Relaxed structures from a DFT study of these cases:
- an O vacancy with added NH near the interface of amorphous Al2O3 on amorphous InGaZnO4
- an O vacancy near the interface of amorphous Al2O3 on amorphous InGaZnO4

They can include metastable forms and reference structures, such as a clean host or a free molecule. Learned potentials proposed many of the starting structures, and made any amorphous part.

A periodic cell (Al52Ga20HIn20NO157Zn20), relaxed in r2SCAN:
271
Lattice="11 0 0 0 11 0 0 0 25.6374" pbc="T T T"
O 7.577 9.48 0.225
O 0.281 9.917 0.247
Ga 8.299 3.755 0.316
In 2.574 3.949 0.491
Zn 6.948 0.25 0.69
Zn 3.555 0.54 0.684
O 5.709 7.188 0.661
Ga 5.694 5.301 1.074
O 8.967 5.334 1.093
In 3.58 7.514 1.083
O 1.392 7.72 1.136
In 9.414 9.09 1.056
O 5.851 3.228 1.177
In 10.948 6.145 1.168
O 3.84 5.386 1.315
O 3.083 2.205 1.641
O 9.085 2.668 1.612
Zn 10.989 2.896 1.644
O 3.343 9.814 1.598
O 0.405 0.973 1.746
Zn 1.467 9.641 1.849
O 0.927 4.479 2.179
O 5.82 0.288 2.353
O 9.641 7.544 2.538
O 8.789 10.604 2.463
Ga 5.794 2.119 2.576
O 6.393 5.557 2.863
Zn 8.444 5.815 2.951
Ga 10.363 0.305 3.091
O 4.292 7.7 3.09
Ga 2.835 2.029 3.437
Zn 8.85 2.881 3.512
O 0.394 9.73 3.499
In 4.266 9.882 3.495
O 1.051 6.723 3.712
O 7.157 2.095 3.826
O 4.588 2.687 3.89
Zn 4.977 4.7 3.965
Ga 1.328 4.879 3.973
Ga 10.729 7.982 3.977
In 7.373 10.927 4.136
O 2.898 0.365 4.16
O 9.352 4.558 4.255
Zn 2.876 7.119 4.284
In 6.033 7.328 4.283
O 1.615 3.009 4.352
O 10.095 1.469 4.489
O 6.023 9.393 4.462
O 3.195 5.185 4.562
O 7.922 6.903 5.006
Zn 1.592 10.193 5.04
O 2.949 8.84 5.128
Ga 5.708 2.435 5.505
O 6.162 4.245 5.523
O 8.759 10.069 5.484
Zn 0.114 2.955 5.653
O 10.643 8.13 5.777
O 6.58 0.905 5.947
O 0.839 4.915 5.901
In 8.278 4.996 5.962
O 5.028 6.833 6.095
In 2.78 4.059 6.387
In 9.76 0.551 6.495
O 4.138 2.348 6.59
In 8.654 8.246 6.6
Zn 0.279 6.544 6.743
O 0.814 10.754 6.731
In 3.872 8.302 6.936
O 9.712 2.638 7.026
Zn 2.732 0.946 7.082
O 1.483 2.526 7.16
Zn 5.635 5.394 7.329
O 4.124 10.413 7.293
O 9.392 6.308 7.39
O 1.731 7.692 7.617
In 6.338 10.836 7.674
O 7.419 4.424 7.78
O 7.021 8.826 7.799
Ga 0.804 9.305 7.902
O 3.984 4.527 8.033
O 8.419 0.425 8.147
In 8.065 2.559 8.518
Ga 4.393 2.729 8.562
O 10.101 9.062 8.616
O 6.055 1.895 8.664
In 0.217 3.054 8.772
Zn 8.501 5.526 9.016
O 4.176 8.347 9.043
O 3.302 1.187 9.106
O 5.92 6.137 9.183
Ga 3.856 10.245 9.197
O 1.941 9.779 9.356
O 10.921 1.128 9.532
O 9.418 3.821 9.645
Zn 2.252 7.607 9.584
In 6.286 8.157 9.66
O 5.669 10.412 9.797
O 1.65 3.917 9.978
In 9.337 10.933 9.997
Zn 1.623 0.539 10.107
Ga 9.975 7.921 10.128
O 8.312 7.086 10.207
Ga 4.688 5.317 10.275
O 4.502 3.448 10.383
O 0.471 6.937 10.368
Zn 6.087 1.266 10.577
O 8.045 1.511 10.587
O 3.204 6.421 10.757
Ga 2.837 3.032 11.166
O 9.785 9.384 11.304
In 1.117 5.332 11.578
O 2.166 1.412 11.691
In 9.197 2.843 11.704
O 5.504 5.971 11.894
Zn 7.569 6.306 11.946
O 5.903 8.532 11.938
O 3.383 9.32 11.883
Ga 4.257 7.509 11.963
O 5.212 1.249 12.262
O 10.965 3.646 12.265
O 8.177 4.558 12.393
Zn 4.988 10.354 12.432
O 2.716 4.25 12.509
O 10.103 1.072 12.768
Ga 0.934 1.258 13.04
H 5.971 4.46 12.96
Ga 9.803 8.963 13.111
O 8.317 7.775 13.182
Ga 2.26 9.091 13.331
O 0.544 8.256 13.442
O 3.348 7.207 13.523
Zn 4.001 5.059 13.558
Ga 5.854 2.191 13.688
O 0.526 5.618 13.652
Ga 6.701 8.438 13.747
O 7.731 2.234 13.773
N 5.792 4.094 13.902
O 1.535 10.744 13.905
Al 0.106 3.969 14.056
Al 7.886 4.074 14.066
O 6.248 10.182 14.06
O 1.03 2.494 14.35
O 9.5 9.96 14.603
Al 0.602 6.968 14.695
In 9.288 1.106 14.782
O 9.501 3.703 14.85
O 7.613 5.577 15.031
O 3.097 9.188 15.073
O 5.756 7.532 15.158
O 5.308 1.479 15.352
Al 3.653 7.483 15.362
Al 5.864 5.506 15.547
O 4.093 5.7 15.492
Al 1.96 10.433 15.646
Al 6.185 10.948 15.644
O 10.189 7.259 15.682
O 1.957 6.77 15.757
O 3.075 3.406 15.857
Al 1.427 2.506 16.102
O 0.683 4.257 16.109
Al 9.819 9.005 16.083
O 7.819 0.346 16.208
Al 2.439 5.05 16.156
Al 8.615 6.528 16.168
O 2.285 0.988 16.316
Al 4.586 2.739 16.436
O 8.159 8.303 16.36
O 0.48 9.675 16.375
O 10.571 1.855 16.511
Al 9.86 3.562 16.693
O 5.799 4.044 16.679
O 5.524 9.737 16.746
Al 6.469 8.162 16.885
O 8.991 5.125 17.219
O 8.104 2.818 17.257
O 6.762 6.341 17.309
O 3.983 7.672 17.31
Al 7.293 4.354 17.586
O 2.748 10.15 17.701
Al 7.9 1.159 17.778
O 2.523 5.212 17.913
Al 4.222 9.318 17.86
O 4.31 1.927 17.952
O 1.567 2.571 18.079
Al 1 9.576 18.082
Al 2.647 1.04 18.163
Al 2.754 6.882 18.359
O 10.349 3.501 18.527
O 6.488 0.514 18.643
Al 10.897 1.773 18.63
O 1.384 7.944 18.575
O 10.195 9.092 18.553
Al 1.158 4.291 18.681
O 6.688 8.465 18.684
O 0.884 0.196 18.837
O 9.325 0.804 18.759
O 0.129 5.741 18.93
Al 7.203 6.77 19.124
Al 9.461 5.038 19.209
O 7.463 4.732 19.318
O 8.943 6.836 19.312
Al 10.7 7.435 19.279
Al 5.131 1.498 19.49
O 4.553 9.346 19.649
Al 9.486 10.293 19.655
Al 6.385 9.947 19.783
O 3.349 0.876 19.906
O 3.467 6.741 19.971
O 5.955 6.377 20.34
O 1.885 4.231 20.375
O 0.454 1.909 20.452
O 6 2.792 20.465
O 7.997 10.132 20.498
Al 0.976 0.197 20.726
Al 6.168 4.616 20.78
Al 4.855 7.753 20.752
O 5.587 0.34 20.89
O 9.76 4.714 20.948
O 2.064 9.755 20.862
O 0.1 7.486 21.013
Al 3.759 10.457 20.965
Al 2.956 5.468 21.076
O 10.441 10.375 21.093
Al 1.297 2.985 21.495
O 6.209 8.76 21.469
O 4.388 4.567 21.643
Al 6.607 1.651 21.827
Al 0.053 5.784 21.809
Al 1.663 8.172 21.781
O 3.62 8.254 22.016
Al 7.596 9.605 22.137
O 1.824 6.282 22.163
O 8.273 2.336 22.259
O 7.192 4.85 22.304
Al 8.876 4.189 22.397
O 1.003 0.471 22.544
O 2.696 2.454 22.517
O 0.425 3.968 22.643
O 3.874 10.931 22.771
Al 4.152 3.363 22.921
Al 10.61 10.242 22.88
O 7 0.095 23.014
O 9.065 9.076 22.999
O 5.616 2.386 23.136
O 9.794 5.937 23.102
Al 2.474 0.851 23.318
O 0.77 8.861 23.285
O 5.03 6.441 23.607
Al 4.152 7.913 23.641
Al 6.583 5.757 23.708
Al 9.285 7.46 23.77
Al 5.359 10.831 23.75
Al 8.708 1.72 23.882
O 10.003 0.532 24.199
O 9.312 3.541 24.216
O 7.585 7.162 24.197
Al 0.097 3.943 24.338
O 5.367 9.125 24.258
O 4.067 3.479 24.689
O 2.835 8.051 24.773
O 2.15 0.535 24.978
Al 5.718 2.644 25.027
Al 1.05 8.398 25.02
O 6.696 4.606 25.097
O 5.202 0.81 25.239
O 7.505 1.95 25.19
O 0.998 5.157 25.215
O 10.27 7.667 25.237
Al 6.565 8.22 25.205
O 0.589 2.584 25.351
Al 0.445 0.75 25.512

A periodic cell (Al52Ga20HIn20NO157Zn20), relaxed in r2SCAN:
271
Lattice="11 0 0 0 11 0 0 0 25.6374" pbc="T T T"
O 7.581 9.477 0.227
O 0.289 9.92 0.248
Ga 8.309 3.753 0.308
In 2.582 3.952 0.486
Zn 6.964 0.25 0.705
Zn 3.563 0.545 0.69
O 5.716 7.188 0.662
In 9.42 9.095 1.048
Ga 5.702 5.3 1.064
O 8.974 5.334 1.085
In 3.588 7.515 1.081
O 1.402 7.722 1.139
O 5.859 3.232 1.175
In 10.953 6.15 1.163
O 3.849 5.384 1.323
O 3.095 2.212 1.646
O 9.095 2.671 1.61
Zn 0 2.905 1.645
O 3.343 9.825 1.611
O 0.412 0.979 1.745
Zn 1.468 9.645 1.85
O 0.931 4.492 2.179
O 5.823 0.299 2.366
O 8.778 10.62 2.446
O 9.64 7.551 2.533
Ga 5.786 2.131 2.577
O 6.395 5.564 2.855
Zn 8.444 5.824 2.935
Ga 10.352 0.317 3.077
O 4.286 7.707 3.089
Ga 2.831 2.042 3.44
Zn 8.85 2.896 3.503
O 0.384 9.742 3.493
In 4.254 9.892 3.508
O 1.047 6.733 3.724
O 7.152 2.121 3.826
O 4.583 2.703 3.893
Zn 4.96 4.718 3.94
Ga 1.321 4.889 3.975
Ga 10.724 7.993 3.973
In 7.358 10.945 4.124
O 2.899 0.388 4.187
O 9.36 4.573 4.244
O 1.601 3.02 4.34
Zn 2.874 7.127 4.289
In 6.033 7.34 4.262
O 10.087 1.48 4.478
O 6.015 9.404 4.468
O 3.186 5.191 4.57
O 7.918 6.915 4.993
Zn 1.576 10.209 5.035
O 2.934 8.856 5.121
Ga 5.712 2.466 5.499
O 6.154 4.28 5.505
O 8.746 10.081 5.46
Zn 0.122 2.954 5.647
O 10.631 8.147 5.773
O 6.575 0.931 5.942
O 0.835 4.925 5.912
In 8.287 5.011 5.946
O 5.007 6.855 6.065
In 2.777 4.092 6.409
In 9.744 0.562 6.47
O 4.15 2.397 6.604
In 8.638 8.261 6.579
Zn 0.266 6.559 6.736
O 0.789 10.772 6.719
In 3.869 8.324 6.926
O 9.725 2.645 7.023
Zn 2.749 0.967 7.055
O 1.496 2.532 7.149
Zn 5.642 5.408 7.27
O 4.118 10.435 7.271
O 9.378 6.326 7.381
O 1.719 7.715 7.599
In 6.334 10.856 7.663
O 7.422 4.415 7.75
O 7.02 8.848 7.781
Ga 0.786 9.325 7.885
O 8.416 0.44 8.13
O 3.995 4.569 8.06
In 8.064 2.565 8.511
Ga 4.391 2.738 8.576
O 10.086 9.082 8.615
O 6.055 1.912 8.674
In 0.21 3.06 8.751
Zn 8.466 5.538 8.996
O 4.174 8.375 9.035
O 3.295 1.192 9.092
O 5.931 6.172 9.104
Ga 3.852 10.27 9.18
O 1.928 9.797 9.338
O 10.907 1.159 9.575
O 9.407 3.838 9.633
Zn 2.212 7.642 9.559
In 6.294 8.178 9.644
O 5.672 10.431 9.768
O 1.629 3.945 9.947
In 9.332 10.925 9.974
Zn 1.622 0.554 10.105
Ga 4.639 5.346 10.126
Ga 9.943 7.925 10.116
O 8.289 7.081 10.204
O 0.447 6.956 10.349
O 4.467 3.475 10.373
Zn 6.096 1.267 10.579
O 8.055 1.508 10.586
O 3.191 6.46 10.7
Ga 2.8 3.072 11.169
O 9.747 9.379 11.3
In 1.091 5.361 11.562
O 2.156 1.434 11.689
In 9.232 2.85 11.658
O 5.487 6.009 11.771
Zn 7.505 6.263 11.932
Ga 4.237 7.598 11.872
O 5.897 8.57 11.911
O 3.355 9.364 11.881
O 5.241 1.246 12.266
O 10.981 3.647 12.256
O 8.115 4.51 12.386
O 2.686 4.312 12.487
Zn 4.992 10.366 12.46
O 10.087 1.114 12.811
Ga 0.932 1.261 13.05
Zn 4.202 5.229 13.142
Ga 9.769 8.912 13.096
O 8.279 7.72 13.175
Ga 2.231 9.098 13.329
O 0.529 8.243 13.435
O 3.429 7.187 13.472
O 0.489 5.635 13.625
Ga 5.847 2.184 13.708
Ga 6.677 8.424 13.755
O 7.692 2.295 13.877
O 1.502 10.738 13.915
Al 0.187 3.971 14.05
N 5.333 3.958 14.115
Al 8.038 4.056 14.064
O 6.27 10.183 14.057
O 1.116 2.506 14.338
H 4.427 3.682 14.527
O 9.47 9.93 14.57
Al 0.575 6.954 14.703
In 9.287 1.079 14.808
O 9.587 3.723 14.84
O 7.5 5.439 15.037
O 3.071 9.16 15.052
O 5.731 7.558 15.151
Al 3.68 7.457 15.333
O 5.315 1.424 15.39
Al 5.757 5.272 15.539
O 4.078 5.716 15.573
O 10.12 7.215 15.647
O 1.95 6.769 15.729
Al 1.934 10.399 15.658
Al 6.202 10.913 15.66
O 3.106 3.369 15.929
Al 9.772 8.965 16.043
Al 1.451 2.49 16.109
O 0.723 4.247 16.099
O 7.841 0.307 16.227
Al 2.475 5.046 16.152
Al 8.521 6.488 16.17
O 2.265 0.952 16.33
O 8.111 8.284 16.331
O 0.437 9.636 16.375
O 10.583 1.849 16.48
Al 4.6 2.657 16.506
Al 9.89 3.557 16.691
O 5.764 3.983 16.845
O 5.515 9.732 16.764
Al 6.416 8.12 16.876
O 8.127 2.796 17.234
O 9.001 5.102 17.203
O 6.818 6.319 17.324
O 4.004 7.673 17.326
Al 7.315 4.324 17.614
O 2.719 10.11 17.7
Al 7.91 1.147 17.787
O 2.518 5.21 17.918
Al 4.213 9.318 17.87
O 4.283 1.827 17.993
O 1.565 2.548 18.093
Al 0.97 9.543 18.086
Al 2.617 0.992 18.188
Al 2.771 6.875 18.359
O 10.356 3.487 18.526
O 1.381 7.915 18.578
O 10.198 9.071 18.598
O 6.501 0.508 18.662
Al 10.904 1.765 18.658
Al 1.174 4.28 18.686
O 6.69 8.451 18.683
O 0.879 0.175 18.843
O 9.335 0.798 18.768
O 0.134 5.716 18.958
Al 7.223 6.769 19.123
Al 9.469 5.015 19.23
O 7.503 4.689 19.343
O 8.954 6.812 19.332
Al 10.705 7.412 19.299
Al 5.118 1.458 19.525
O 4.559 9.336 19.654
Al 9.495 10.29 19.673
Al 6.395 9.93 19.78
O 3.311 0.832 19.958
O 3.481 6.732 19.977
O 5.971 6.353 20.327
O 1.909 4.213 20.378
O 0.463 1.897 20.466
O 5.991 2.769 20.476
O 8.003 10.126 20.506
Al 1 0.184 20.734
Al 4.875 7.735 20.744
Al 6.183 4.596 20.775
O 5.589 0.313 20.908
O 2.049 9.715 20.867
O 9.776 4.686 20.967
O 0.098 7.462 21.034
Al 3.75 10.399 20.996
Al 2.972 5.456 21.075
O 10.448 10.384 21.108
Al 1.319 2.973 21.5
O 6.229 8.732 21.47
O 4.404 4.56 21.649
Al 6.613 1.632 21.832
Al 0.069 5.76 21.822
Al 1.661 8.151 21.786
O 3.644 8.269 22.009
Al 7.606 9.591 22.142
O 1.846 6.275 22.166
O 8.274 2.323 22.262
O 7.198 4.84 22.306
Al 8.874 4.17 22.402
O 2.714 2.443 22.524
O 1.024 0.456 22.553
O 0.464 3.967 22.65
O 3.881 10.913 22.793
Al 4.167 3.355 22.923
Al 10.623 10.236 22.886
O 7.014 0.084 23.024
O 9.076 9.068 23.006
O 5.624 2.368 23.144
O 9.812 5.92 23.119
Al 2.49 0.846 23.328
O 0.776 8.849 23.292
O 5.038 6.443 23.609
Al 4.164 7.918 23.637
Al 6.59 5.756 23.703
Al 9.3 7.451 23.77
Al 5.372 10.829 23.761
Al 8.712 1.706 23.882
O 10.015 0.529 24.204
O 9.323 3.53 24.211
O 7.597 7.156 24.197
Al 0.105 3.949 24.337
O 5.38 9.122 24.261
O 4.081 3.479 24.692
O 2.847 8.053 24.774
O 2.159 0.542 24.989
Al 5.728 2.637 25.031
Al 1.061 8.398 25.023
O 6.706 4.605 25.093
O 7.515 1.947 25.195
O 1.008 5.163 25.216
O 10.279 7.666 25.241
Al 6.576 8.215 25.203
O 5.214 0.806 25.253
O 0.6 2.592 25.353
Al 0.453 0.755 25.512

A periodic cell (Al52Ga20HIn20NO157Zn20, charge +1, net moment 1 μB), relaxed in r2SCAN:
271
Lattice="11 0 0 0 11 0 0 0 25.6374" pbc="T T T"
O 7.574 9.48 0.217
O 0.277 9.911 0.233
Ga 8.296 3.753 0.319
In 2.57 3.945 0.505
Zn 6.955 0.253 0.69
Zn 3.555 0.539 0.69
O 5.697 7.182 0.653
Ga 5.689 5.297 1.079
O 8.964 5.33 1.097
In 3.571 7.51 1.083
O 1.386 7.716 1.135
In 9.409 9.084 1.052
O 5.849 3.225 1.176
In 10.947 6.138 1.179
O 3.836 5.382 1.323
O 9.084 2.661 1.608
Zn 10.989 2.886 1.645
O 3.34 9.81 1.599
O 0.406 0.961 1.741
O 3.083 2.199 1.651
Zn 1.462 9.642 1.841
O 0.931 4.465 2.187
O 5.822 0.288 2.352
O 9.64 7.542 2.537
O 8.786 10.603 2.452
Ga 5.793 2.119 2.579
O 6.387 5.553 2.866
Zn 8.44 5.815 2.956
Ga 10.36 0.299 3.086
O 4.285 7.694 3.093
Ga 2.837 2.022 3.448
Zn 8.854 2.878 3.51
O 0.395 9.727 3.497
In 4.262 9.875 3.497
O 1.042 6.708 3.715
O 7.157 2.097 3.828
O 4.589 2.684 3.899
Zn 4.973 4.696 3.969
Ga 1.329 4.865 3.984
Ga 10.73 7.98 3.975
In 7.364 10.921 4.121
O 2.906 0.361 4.177
O 9.357 4.554 4.256
Zn 2.863 7.115 4.279
In 6.023 7.32 4.289
O 1.622 3.001 4.371
O 10.1 1.467 4.484
O 6.018 9.385 4.464
O 3.197 5.184 4.582
O 7.92 6.892 4.995
Zn 1.591 10.189 5.04
O 2.943 8.83 5.136
Ga 5.714 2.431 5.505
O 6.16 4.244 5.534
O 8.755 10.059 5.464
Zn 0.132 2.946 5.676
O 10.646 8.13 5.777
O 6.576 0.895 5.939
O 0.848 4.906 5.918
In 8.279 4.988 5.958
O 5.041 6.825 6.118
In 2.795 4.067 6.413
In 9.755 0.543 6.469
O 4.147 2.355 6.611
In 8.65 8.236 6.576
Zn 0.273 6.536 6.737
O 0.813 10.755 6.733
In 3.862 8.286 6.941
O 9.736 2.62 7.04
Zn 2.743 0.935 7.094
O 1.508 2.531 7.196
Zn 5.653 5.379 7.334
O 4.131 10.392 7.311
O 9.389 6.306 7.386
O 1.725 7.68 7.618
In 6.339 10.818 7.658
O 7.432 4.41 7.785
O 7.028 8.813 7.784
Ga 0.799 9.296 7.891
O 8.425 0.411 8.132
O 4.002 4.524 8.087
In 8.086 2.545 8.513
Ga 4.403 2.699 8.575
O 10.105 9.052 8.631
O 6.071 1.873 8.657
In 0.242 3.044 8.802
Zn 8.523 5.51 9.013
O 3.319 1.158 9.124
O 4.172 8.312 9.059
O 5.932 6.117 9.214
Ga 3.859 10.211 9.216
O 1.935 9.763 9.349
O 10.934 1.137 9.599
Zn 2.219 7.6 9.583
In 6.3 8.141 9.634
O 9.435 3.809 9.654
O 5.686 10.371 9.805
O 1.678 3.893 10.036
In 9.355 10.903 9.965
Zn 1.642 0.52 10.12
Ga 9.97 7.894 10.133
Ga 4.644 5.284 10.211
O 8.304 7.057 10.217
O 4.521 3.417 10.4
O 0.466 6.913 10.39
Zn 6.123 1.236 10.542
O 8.072 1.486 10.587
O 3.168 6.382 10.753
Ga 2.874 3.007 11.209
O 9.744 9.36 11.301
In 1.19 5.321 11.607
O 2.192 1.389 11.715
In 9.208 2.832 11.7
O 3.391 9.347 11.814
O 5.432 5.922 11.921
Zn 7.515 6.249 11.925
Ga 4.218 7.508 11.926
O 5.903 8.465 11.941
O 5.242 1.187 12.224
O 10.947 3.678 12.293
O 8.089 4.5 12.388
Zn 5.038 10.297 12.356
O 2.801 4.189 12.609
O 10.134 1.064 12.779
Ga 0.948 1.253 13.044
Ga 9.795 8.913 13.091
O 8.318 7.707 13.193
Zn 4.346 4.986 13.337
Ga 2.302 9.119 13.309
O 0.559 8.281 13.402
O 3.297 7.323 13.493
Ga 5.946 2.069 13.63
O 0.62 5.614 13.669
Ga 6.71 8.4 13.736
O 7.802 2.185 13.779
O 1.549 10.749 13.92
N 5.842 3.929 13.989
O 6.295 10.155 14.043
Al 0.099 3.992 14.069
Al 7.831 4.068 14.075
O 1.09 2.524 14.344
Al 0.652 7.01 14.645
O 9.481 9.893 14.597
In 9.274 1.002 14.742
H 2.98 3.129 14.751
O 9.483 3.813 14.863
O 7.543 5.596 15.034
O 3.142 9.234 15.082
O 5.746 7.56 15.186
O 5.345 1.419 15.334
Al 3.662 7.512 15.319
O 4.087 5.7 15.386
O 10.23 7.249 15.634
Al 6.213 10.888 15.638
O 3.169 3.366 15.681
Al 5.842 5.657 15.701
Al 1.977 10.433 15.656
O 1.968 6.824 15.757
Al 1.223 2.433 16.141
O 0.757 4.241 16.078
Al 2.431 5.105 16.068
Al 8.678 6.496 16.068
Al 9.834 8.978 16.093
O 7.835 0.3 16.226
O 2.248 1.022 16.304
O 10.478 1.859 16.422
Al 4.699 2.682 16.413
O 8.185 8.23 16.378
O 0.479 9.687 16.372
Al 9.726 3.531 16.69
O 5.772 4.064 16.67
O 5.539 9.724 16.765
Al 6.497 8.169 16.922
O 8.037 2.815 17.25
O 8.938 5.135 17.205
O 6.638 6.33 17.349
O 3.977 7.666 17.289
Al 7.256 4.374 17.608
O 2.742 10.171 17.671
Al 7.889 1.145 17.781
O 2.557 5.179 17.833
Al 4.205 9.31 17.844
O 4.284 1.966 17.93
O 1.518 2.569 18.053
Al 0.995 9.582 18.083
Al 2.629 1.046 18.155
Al 2.752 6.865 18.323
O 10.305 3.489 18.492
O 1.386 7.94 18.547
O 10.19 9.092 18.539
O 6.463 0.526 18.628
Al 1.16 4.306 18.627
Al 10.874 1.787 18.738
O 6.72 8.47 18.701
O 0.878 0.209 18.841
O 9.319 0.81 18.764
O 0.12 5.737 18.856
Al 9.454 5.041 19.211
Al 7.198 6.77 19.152
O 7.46 4.739 19.328
O 8.943 6.829 19.317
Al 10.702 7.428 19.26
Al 5.119 1.509 19.483
O 4.543 9.342 19.628
Al 9.475 10.283 19.657
Al 6.371 9.946 19.792
O 3.344 0.886 19.878
O 3.458 6.726 19.939
O 1.876 4.235 20.331
O 5.944 6.377 20.353
O 0.45 1.911 20.481
O 5.993 2.794 20.454
O 7.985 10.156 20.5
Al 0.976 0.183 20.742
Al 4.84 7.752 20.744
Al 6.148 4.615 20.798
O 2.07 9.751 20.843
O 5.567 0.344 20.874
O 9.778 4.701 20.936
O 0.114 7.468 20.986
Al 3.762 10.467 20.954
Al 2.949 5.467 21.058
O 10.44 10.364 21.085
O 6.196 8.771 21.446
Al 1.306 3.009 21.494
O 4.372 4.559 21.631
Al 6.599 1.65 21.83
Al 0.055 5.784 21.819
Al 1.664 8.166 21.776
O 3.611 8.237 22.007
Al 7.583 9.608 22.138
O 1.826 6.274 22.153
O 8.268 2.336 22.253
O 7.188 4.851 22.301
Al 8.873 4.196 22.393
O 1.006 0.451 22.546
O 2.693 2.45 22.503
O 0.442 3.987 22.645
O 3.869 10.93 22.761
Al 4.142 3.369 22.928
Al 10.6 10.233 22.884
O 6.976 0.093 23.001
O 9.054 9.073 22.99
O 5.611 2.399 23.13
O 9.775 5.942 23.081
Al 2.473 0.85 23.32
O 0.76 8.844 23.272
O 5.02 6.424 23.589
Al 4.143 7.896 23.638
Al 6.577 5.753 23.712
Al 9.272 7.459 23.77
Al 5.347 10.821 23.755
Al 8.714 1.731 23.879
O 9.999 0.53 24.187
O 9.316 3.546 24.205
O 7.573 7.162 24.194
O 5.359 9.112 24.246
Al 0.101 3.938 24.342
O 4.057 3.473 24.692
O 2.826 8.039 24.766
O 2.152 0.533 24.978
Al 5.715 2.643 25.027
Al 1.042 8.386 25.015
O 6.693 4.602 25.097
O 5.199 0.808 25.235
O 7.505 1.952 25.182
O 0.993 5.154 25.222
O 10.263 7.659 25.232
Al 6.557 8.22 25.207
O 0.586 2.575 25.346
Al 0.444 0.742 25.509
